Relaxed surfaces of Pt2P2S3 (C2/c)

Miller indices refer to the conventional cell with roughly a = 18.6 Å, b = 5.6 Å, c = 5.7 Å, beta = 111.4°. A slab's termination, or an adsorbate's site, needn't be the most stable one. Unless it was free, the lattice is the bulk crystal's, which may come from another functional.

A (100) slab (8 P, 8 Pt and 12 S atoms), relaxed in r2SCAN with the first 12 atoms held:
28
Lattice="5.5392 0 0 0 5.6454 0 0 0 29.2586" pbc="T T F"
P 0.737 2.727 12.029
P 4.802 5.55 12.029
Pt 4.173 2.039 12.488
Pt 1.366 4.862 12.488
S 1.989 1.41 13.169
S 3.55 4.232 13.169
S 4.759 0.935 16.09
S 0.781 3.758 16.09
Pt 1.404 0.306 16.771
Pt 4.135 3.129 16.771
P 2.032 2.44 17.23
P 3.507 5.263 17.23
S 3.551 0.466 7.111
S 1.988 3.289 7.111
Pt 4.171 2.66 7.796
Pt 1.369 5.482 7.796
P 0.737 1.971 8.249
P 4.802 4.794 8.249
S 1.683 2.35 10.139
S 3.856 5.173 10.139
S 1.087 2.818 19.119
S 4.452 5.641 19.119
P 3.507 0.374 21.01
P 2.033 3.196 21.01
Pt 4.138 2.508 21.462
Pt 1.401 5.331 21.462
S 0.782 1.879 22.148
S 4.758 4.702 22.148
